Relaxed surfaces of Tl2Ni2O7 (Fd-3m)

Miller indices refer to the conventional cell with roughly a = 9.8 Å. A slab's termination, or an adsorbate's site, needn't be the most stable one. Unless it was free, the lattice is the bulk crystal's, which may come from another functional.

A (111) slab (16 Ni, 56 O and 16 Tl atoms), relaxed in r2SCAN with the first 38 atoms held:
88
Lattice="6.9206 0 0 0 11.9868 0 0 0 25.7013" pbc="T T F"
Ni 0 0 11.014
Ni 3.46 0 11.014
Ni 1.73 2.997 11.014
Tl 5.19 2.997 11.014
Ni 0 5.993 11.014
Ni 3.46 5.993 11.014
Tl 1.73 8.99 11.014
Ni 5.19 8.99 11.014
O 0.346 1.798 11.438
O 3.114 1.798 11.438
O 5.19 5.394 11.438
O 3.806 7.792 11.438
O 6.575 7.792 11.438
O 1.73 11.387 11.438
O 1.73 3.396 12.851
O 0.346 5.794 12.851
O 3.114 5.794 12.851
O 5.19 9.389 12.851
O 3.806 11.787 12.851
O 6.575 11.787 12.851
O 5.19 2.997 13.133
O 1.73 8.99 13.133
Tl 0 1.998 13.839
Tl 3.46 1.998 13.839
Ni 1.73 4.995 13.839
Tl 5.19 4.995 13.839
Tl 0 7.991 13.839
Tl 3.46 7.991 13.839
Tl 1.73 10.988 13.839
Ni 5.19 10.988 13.839
O 1.73 0.999 14.546
O 5.19 6.992 14.546
O 5.19 0.6 14.828
O 0.346 4.195 14.828
O 3.114 4.195 14.828
O 1.73 6.593 14.828
O 3.806 10.189 14.828
O 6.575 10.189 14.828
O 1.73 5.04 7.085
O 0.363 1.818 7.249
O 3.097 1.818 7.249
O 5.19 10.947 7.204
O 5.19 5.345 7.368
Tl 0.032 3.962 7.961
Tl 3.428 3.962 7.961
Tl 5.19 1.008 8.08
Ni 1.73 1.186 8.315
Tl 1.73 6.83 8.255
Tl 3.588 10.084 8.345
Tl 6.793 10.084 8.345
O 1.73 8.993 8.401
Ni 5.19 6.706 8.523
O 5.19 3.012 8.881
O 3.625 6.218 9.142
O 6.756 6.218 9.142
O 5.19 8.457 9.139
O 0.39 0.201 9.161
O 3.071 0.201 9.161
O 1.73 2.736 9.195
O 5.19 0.575 10.551
O 0.342 4.201 10.608
O 3.118 4.201 10.608
O 3.799 10.178 10.608
O 6.582 10.178 10.608
O 1.73 6.627 10.674
O 5.19 4.607 16.118
O 0.321 8.214 16.231
O 3.139 8.214 16.231
O 3.8 2.159 16.337
O 6.581 2.159 16.337
O 1.73 10.647 16.391
Ni 5.19 0.897 16.604
Ni 3.497 4.03 16.631
Ni 6.884 4.03 16.631
Ni 3.512 10.021 16.614
Ni 6.869 10.021 16.614
Ni 1.73 7.039 16.671
Tl 1.73 1.073 16.844
Tl 5.19 6.988 16.863
O 0.279 5.814 17.133
O 3.182 5.814 17.133
O 5.19 9.407 17.09
O 3.85 11.753 17.104
O 6.531 11.753 17.104
O 1.73 3.44 17.151
O 1.73 7.758 18.237
O 4.551 3.773 18.371
O 5.829 3.773 18.371

A (111) slab (16 Ni, 56 O and 16 Tl atoms), relaxed in r2SCAN with the first 38 atoms held:
88
Lattice="6.9206 0 0 0 11.9868 0 0 0 25.7013" pbc="T T F"
Ni 0 0 11.014
Ni 3.46 0 11.014
Ni 1.73 2.997 11.014
Tl 5.19 2.997 11.014
Ni 0 5.993 11.014
Ni 3.46 5.993 11.014
Tl 1.73 8.99 11.014
Ni 5.19 8.99 11.014
O 0.346 1.798 11.438
O 3.114 1.798 11.438
O 5.19 5.394 11.438
O 3.806 7.792 11.438
O 6.575 7.792 11.438
O 1.73 11.387 11.438
O 1.73 3.396 12.851
O 0.346 5.794 12.851
O 3.114 5.794 12.851
O 5.19 9.389 12.851
O 3.806 11.787 12.851
O 6.575 11.787 12.851
O 5.19 2.997 13.133
O 1.73 8.99 13.133
Tl 0 1.998 13.839
Tl 3.46 1.998 13.839
Ni 1.73 4.995 13.839
Tl 5.19 4.995 13.839
Tl 0 7.991 13.839
Tl 3.46 7.991 13.839
Tl 1.73 10.988 13.839
Ni 5.19 10.988 13.839
O 1.73 0.999 14.546
O 5.19 6.992 14.546
O 5.19 0.6 14.828
O 0.346 4.195 14.828
O 3.114 4.195 14.828
O 1.73 6.593 14.828
O 3.806 10.189 14.828
O 6.575 10.189 14.828
O 1.73 5.04 7.088
O 0.362 1.817 7.248
O 3.099 1.817 7.248
O 5.19 10.945 7.202
O 5.19 5.348 7.367
Tl 0.034 3.959 7.964
Tl 3.427 3.959 7.964
Tl 5.19 1.007 8.077
Ni 1.73 1.182 8.313
Tl 1.73 6.828 8.256
Tl 3.586 10.085 8.343
Tl 6.794 10.085 8.343
O 1.73 8.989 8.409
Ni 5.19 6.71 8.517
O 5.19 3.013 8.881
O 3.628 6.217 9.145
O 6.753 6.217 9.145
O 5.19 8.46 9.138
O 0.388 0.199 9.161
O 3.072 0.199 9.161
O 1.73 2.734 9.198
O 5.19 0.576 10.551
O 0.342 4.201 10.608
O 3.119 4.201 10.608
O 3.799 10.178 10.608
O 6.582 10.178 10.608
O 1.73 6.626 10.671
O 5.19 4.605 16.122
O 3.799 2.157 16.332
O 6.581 2.157 16.332
O 0.316 8.211 16.269
O 3.144 8.211 16.269
O 1.73 10.648 16.408
Ni 5.19 0.902 16.605
Ni 3.496 4.023 16.628
Ni 6.885 4.023 16.628
Ni 3.518 10.03 16.615
Ni 6.863 10.03 16.615
Ni 1.73 7.012 16.681
Tl 1.73 1.066 16.843
Tl 5.19 6.997 16.857
O 1.73 3.432 17.149
O 0.276 5.799 17.122
O 3.184 5.799 17.122
O 5.19 9.422 17.094
O 3.852 11.758 17.106
O 6.529 11.758 17.106
O 1.73 7.603 18.288
O 4.552 3.749 18.372
O 5.829 3.749 18.372

A (211) slab (24 Ni, 84 O and 24 Tl atoms), relaxed in r2SCAN:
132
Lattice="6.9206 0 0 0 16.9519 0 0 0 26.3868" pbc="T T F"
O 3.509 7.55 6.574
Tl 6.112 3.139 6.982
O 1.764 9.14 7.167
O 2.178 5.583 7.506
O 0.915 5.091 7.556
Ni 2.06 7.457 7.625
O 6.153 9.975 7.623
Tl 5.229 7.964 7.767
O 1.456 1.949 7.929
O 1.655 14.915 7.977
O 5.12 15.165 8.049
Ni 0.857 10.256 8.056
Tl 1.648 16.949 8.226
O 5.202 5.805 8.499
O 0.419 7.314 8.663
Ni 5.109 16.851 8.738
O 5.115 1.618 8.764
O 0.326 11.816 9.001
O 3.033 11.841 9.031
O 3.107 7.32 9.054
Tl 3.377 14.057 9.101
Ni 0.024 5.546 9.197
Tl 0.004 14.158 9.22
Ni 3.485 5.517 9.283
O 3.785 3.732 9.372
O 6.561 3.728 9.402
O 3.622 16.476 9.536
O 6.606 16.516 9.543
O 1.526 9.755 9.629
O 1.733 5.163 9.916
O 5.095 9.124 9.916
Tl 1.73 2.777 9.958
Tl 5.052 11.277 10.137
Ni 5.153 2.772 10.229
O 5.172 13.412 10.231
Ni 1.656 11.466 10.284
O 1.68 0.418 10.713
O 1.675 13.255 10.66
O 6.508 6.131 10.908
O 3.756 1.81 11.046
O 3.832 6.052 10.974
Tl 6.851 8.514 11.007
O 6.531 1.807 11.068
Tl 3.496 8.494 11.17
Ni 3.386 16.934 11.326
Ni 6.897 16.944 11.33
O 0.238 10.936 11.394
O 3.011 10.871 11.406
O 0.293 15.13 11.523
O 3.064 15.119 11.533
O 5.169 3.818 11.769
O 5.142 16.487 11.882
O 1.678 7.816 12.02
O 1.695 3.458 12.102
Ni 5.178 5.657 12.129
Tl 1.668 5.625 12.162
Tl 5.089 14.081 12.28
Ni 1.672 14.155 12.28
O 5.162 7.503 12.503
O 5.093 11.713 12.593
O 0.268 13.146 13.035
O 0.305 0.413 13.08
O 3.095 0.424 13.079
O 3.037 13.129 13.069
Tl 3.432 2.842 13.193
Tl 6.893 2.808 13.193
Ni 3.368 11.292 13.203
Ni 6.829 11.31 13.184
O 3.766 5.238 13.306
O 6.556 5.227 13.308
O 6.497 9.474 13.318
O 3.728 9.457 13.351
O 1.633 10.89 13.793
O 1.702 15.1 13.884
Ni 5.133 8.448 14.107
Tl 1.628 8.522 14.107
Tl 5.128 0.026 14.224
O 5.156 2.193 14.285
Ni 1.718 16.946 14.258
O 5.138 14.786 14.366
O 1.682 6.116 14.504
O 1.709 1.832 14.618
O 3.754 7.472 14.864
O 6.525 7.484 14.854
O 3.699 11.667 14.993
O 6.471 11.732 14.981
Ni 3.436 5.659 15.056
Ni 6.846 5.668 15.06
Tl 0.036 14.108 15.217
O 0.296 3.84 15.34
O 3.071 3.844 15.319
Tl 3.391 14.088 15.38
O 0.372 16.55 15.413
O 3.047 16.472 15.478
O 5.14 5.232 15.674
O 5.135 9.347 15.727
Ni 5.117 11.136 16.103
Ni 1.693 2.879 16.157
O 1.712 9.19 16.156
Tl 1.592 11.326 16.25
Tl 5.19 2.873 16.429
O 5.193 0.487 16.471
O 1.635 13.478 16.471
O 3.146 6.087 16.844
O 4.986 12.847 16.758
O 0.162 6.126 16.85
O 0.324 1.919 17.015
O 3.1 1.923 16.985
Ni 0.025 0.133 17.104
Ni 3.485 0.105 17.189
Tl 3.464 8.445 17.167
Tl 6.837 8.546 17.286
O 6.567 15.282 17.333
O 3.786 10.786 17.386
O 6.493 10.761 17.356
O 1.655 4.033 17.623
Ni 1.649 5.752 17.648
O 3.879 15.289 17.724
O 1.742 16.798 17.888
Tl 5.108 5.653 18.161
O 1.66 7.438 18.337
Ni 4.317 12.347 18.331
O 5.116 7.687 18.41
O 4.916 3.701 18.458
Tl 1.769 14.638 18.62
O 4.376 0.56 18.831
O 2.693 12.628 18.764
Ni 5.52 15.146 18.761
O 5.638 0.067 18.88
O 5.225 13.463 19.219
Tl 2.652 2.511 19.405
O 0.049 15.053 19.812

A (111) slab (8 Ni, 28 O and 8 Tl atoms), relaxed in r2SCAN with the first 18 atoms held:
44
Lattice="6.9206 0 0 -3.4603 5.9934 0 0 0 24.2886" pbc="T T F"
Tl 1.73 0.999 10.449
Ni 5.19 0.999 10.449
Tl 0 3.996 10.449
Tl 3.46 3.996 10.449
O 1.73 2.997 11.156
O 3.806 0.2 11.438
O 6.575 0.2 11.438
O 5.19 2.597 11.438
O 1.73 0.6 12.851
O -0.346 4.195 12.851
O 3.806 4.195 12.851
Ni 0 0 13.275
Ni 3.46 0 13.275
Ni -1.73 2.997 13.275
Tl 1.73 2.997 13.275
O -0.346 1.798 13.698
O 3.806 1.798 13.698
O 1.73 5.394 13.698
O 3.858 0.229 7.196
O 6.523 0.229 7.196
O 5.19 2.538 7.196
Tl -1.73 4.995 7.412
Ni -0.062 1.962 7.674
Ni 3.523 1.962 7.674
Ni 1.73 5.066 7.674
O 1.73 1.37 7.803
O 0.322 3.81 7.803
O 3.139 3.81 7.803
O -0.315 1.816 9.476
O 3.775 1.816 9.476
O 1.73 5.358 9.476
O -1.73 4.995 9.639
O -1.73 3.374 15.06
O -3.134 5.805 15.06
O -0.326 5.805 15.06
O 1.73 2.997 15.417
Ni -1.73 4.995 15.976
Tl -0.025 1.983 16.219
Tl 3.486 1.983 16.219
Tl 1.73 5.024 16.219
O 1.73 0.605 16.972
O -0.341 4.193 16.972
O 3.802 4.193 16.972
O 5.19 0.999 17.06

A (100) slab (12 Ni, 42 O and 12 Tl atoms), relaxed in r2SCAN with the first 28 atoms held:
66
Lattice="6.9206 0 0 0 6.9206 0 0 0 28.5916" pbc="T T F"
O 5.19 0 11.604
O 0.346 1.384 12.094
O 3.114 1.384 12.094
O 5.19 3.46 12.094
O 0.346 5.536 12.094
O 3.114 5.536 12.094
O 1.73 3.46 12.583
Ni 1.73 1.73 13.317
Tl 5.19 1.73 13.317
Ni 1.73 5.19 13.317
Tl 5.19 5.19 13.317
O 1.73 0 14.051
O 5.19 0 14.54
O 0.346 2.076 14.54
O 3.114 2.076 14.54
O 0.346 4.845 14.54
O 3.114 4.845 14.54
O 5.19 3.46 15.03
Tl 0 0 15.764
Tl 3.46 0 15.764
Ni 0 3.46 15.764
Ni 3.46 3.46 15.764
O 1.73 3.46 16.498
O 1.73 0 16.987
O 3.806 2.076 16.987
O 6.575 2.076 16.987
O 3.806 4.845 16.987
O 6.575 4.845 16.987
O 1.73 0 7.005
O 4.13 2.825 7.041
O 6.251 2.825 7.041
O 4.13 4.096 7.041
O 6.251 4.096 7.041
O 5.19 0 7.85
Tl 1.73 1.528 8.368
Tl 1.73 5.393 8.368
Ni 5.19 1.706 8.599
Ni 5.19 5.215 8.599
O 1.73 3.46 9.218
O 5.19 3.46 9.338
O 3.73 1.376 9.646
O 6.651 1.376 9.646
O 3.73 5.545 9.646
O 6.651 5.545 9.646
O 1.73 0 10.195
Ni 0.025 0 10.895
Ni 3.435 0 10.895
Tl 0.062 3.46 10.851
Tl 3.398 3.46 10.851
O 5.19 0 17.48
Ni 5.19 1.787 18.172
Ni 5.19 5.134 18.172
Tl 1.73 1.813 18.264
Tl 1.73 5.108 18.264
O 5.19 3.46 18.917
O 3.816 1.505 19.413
O 6.565 1.505 19.413
O 3.816 5.415 19.413
O 6.565 5.415 19.413
O 1.73 3.46 19.641
O 1.73 0 19.96
Ni 3.631 0 20.294
Ni 6.75 0 20.294
O 5.19 0 21.061
Tl 3.6 3.46 21.092
Tl 6.78 3.46 21.092

A (331) slab (20 Ni, 70 O and 20 Tl atoms), relaxed in r2SCAN with the first 42 atoms held:
110
Lattice="6.9206 0 0 3.4603 15.0831 0 0 0 25.6267" pbc="T T F"
O 5.19 11.829 10.905
Ni 1.73 3.572 11.073
Tl 5.19 3.572 11.073
Ni 3.46 11.114 11.073
Ni 6.921 11.114 11.073
O 8.651 10.399 11.242
O 3.114 2.461 11.691
O 7.266 2.461 11.691
O 5.19 8.018 11.803
O 1.73 7.542 11.915
O 3.114 12.622 12.14
O 7.266 12.622 12.14
Tl 3.46 6.351 12.196
Tl 6.921 6.351 12.196
Tl 5.19 13.892 12.196
Ni 8.651 13.892 12.196
O 3.806 0.079 12.252
O 6.575 0.079 12.252
O 5.19 5.16 12.477
O 1.73 4.684 12.589
O 3.806 10.241 12.701
O 6.575 10.241 12.701
O 5.19 2.302 13.15
Ni 3.46 1.588 13.319
Ni 6.921 1.588 13.319
Ni 5.19 9.129 13.319
Tl 8.651 9.129 13.319
O 1.73 0.873 13.487
O 3.806 8.018 13.936
O 6.575 8.018 13.936
O 8.651 13.575 14.048
O 5.19 13.098 14.161
O 3.114 3.096 14.385
O 7.266 3.096 14.385
Ni 1.73 4.366 14.441
Tl 5.19 4.366 14.441
Tl 3.46 11.908 14.441
Tl 6.921 11.908 14.441
O 3.114 5.636 14.497
O 7.266 5.636 14.497
O 8.651 10.717 14.722
O 5.19 10.241 14.834
O 5.18 11.339 7.215
O 8.665 11.991 7.358
O 7.293 1.91 7.528
O 3.163 1.89 7.561
Tl 5.215 3.073 7.604
O 4.473 6.943 7.634
O 3.141 4.327 7.728
O 8.612 9.085 7.692
Tl 7.036 10.521 7.734
O 7.372 4.3 7.806
Tl 3.335 10.473 7.764
Ni 1.794 3.065 7.873
O 4.764 8.148 8.069
O 7.245 14.069 8.191
O 10.07 14.072 8.187
Tl 5.191 13.08 8.694
O 1.758 6.329 8.761
Ni 3.497 5.669 8.913
Ni 8.658 13.053 8.904
O 5.249 4.931 9.02
Ni 7.035 5.573 8.97
O 3.142 11.991 9.509
O 7.248 11.996 9.511
Tl 3.514 0.714 9.604
Tl 6.904 0.728 9.57
O 5.209 2.033 9.609
O 1.732 2.499 9.571
Tl 8.606 8.391 9.815
O 6.595 7.109 9.913
O 6.519 9.61 9.911
Ni 5.146 8.301 9.986
O 3.794 9.602 9.963
O 3.778 7.072 10.058
O 5.198 14.742 10.206
O 8.66 14.227 10.353
O 3.123 4.659 10.452
O 7.266 4.683 10.507
O 3.803 0.729 14.926
O 6.584 0.672 14.894
O 8.636 7.877 15.416
Ni 3.455 7.2 15.535
Ni 8.636 14.743 15.54
Ni 6.909 7.136 15.574
Tl 5.232 14.803 15.579
O 5.175 6.475 15.665
O 7.196 13.647 16.188
O 3.193 13.661 16.199
O 1.666 3.969 16.287
O 5.327 3.662 16.544
Tl 6.887 2.193 16.572
O 3.837 8.634 16.628
Ni 5.209 9.789 16.57
Tl 3.508 2.364 16.732
O 6.52 8.558 16.688
Tl 8.645 9.776 16.839
O 3.783 10.992 16.834
O 6.636 10.966 16.853
O 5.163 0.789 17.054
O 1.73 1.178 17.205
O 7.293 6.176 17.208
O 3.057 6.565 17.234
Ni 1.914 5.253 17.463
Ni 3.499 12.581 17.601
Ni 6.912 12.571 17.611
Tl 5.075 5.551 17.749
O 8.666 12.124 17.976
O 5.206 12.966 17.985
O 3.186 4.303 18.256
